Na3Ag3SbAs (R3m)

Na3Ag3SbAs was modelled from Na3Ag3Sb2 (R-3m; itself a constructed crystal) by replacing 50% of the Sb by As in an ordered pattern.

Method
Our DFT code relaxed the cell in HSE06, with our DFT code's soft PAW datasets, plane waves to 420 eV, Gaussian smearing of 0.02 eV. A copy was also relaxed with r2SCAN (our DFT code).

Computing times, on virtual CPUs of a shared AMD EPYC server
Method | k-points | One run
HSE06 (our DFT code) | 5×5×5 | 58 s on 4 CPUs
r2SCAN (our DFT code) | 5×5×5 | 55 s on 1 CPU
SCAN (GPAW) | 5×5×5 | not given
RS-DDH+SOC (our DFT code) | 3×3×3 | 2.4 min on 4 CPUs
G0W0@r2SCAN (VASP) | 3×3×3 | not given
One run is the wall time to compute the 8-atom cell from scratch, at fixed geometry with those k-points, plus any analysis of its bands, orbitals and charges, which differs between methods. One run of RS-DDH+SOC (our DFT code) leaves out the run for its permittivity.

Spin-orbit coupling is left out of the properties listed below, though the crystal holds Sb.

Properties
Band gap (eV): HSE06 gives 0.70, r2SCAN gives 0.47
Formation energy (eV/atom): HSE06 gives −0.322, r2SCAN gives −0.338
Volume per atom (Å³): HSE06 gives 25.18, r2SCAN gives 24.56
Harmonic-mean electron mass (m_e): r2SCAN gives 0.184

In HSE06 the gap is indirect. PBEsol in our DFT code disagrees on the band gap, giving 0.07 eV. Local-orbital PBEsol in the program SIESTA disagrees on the band gap, giving 0.13 eV. MS1 in the program VASP has no result, as its relaxation didn't settle in 14 steps.

Stability
At 0 K, HSE06 finds no imaginary vibration at the zone centre. Its HSE06 energy of mixing from Na3Ag3Sb2 and Na3Ag3As2 in the R-3m structure is +3 meV/atom.

Structure
The crystal is trigonal (R3m). Its primitive cell in JSON:
{"lattice_angstrom": [[0.0, 0.0, 5.7327], [0.0, -4.9646, 2.8663], [7.0791, 1.6549, -2.8663]], "species": ["Na", "Na", "Na", "Ag", "Ag", "Ag", "As", "Sb"], "fractional": [[0.9973, 0.9973, 0.992], [0.4046, 0.4046, 0.2137], [0.5882, 0.5882, 0.7646], [0.0041, 0.0041, 0.5118], [0.5036, 0.0041, 0.5118], [0.0041, 0.5036, 0.5118], [0.263, 0.263, 0.7889], [0.7352, 0.7352, 0.2055]]}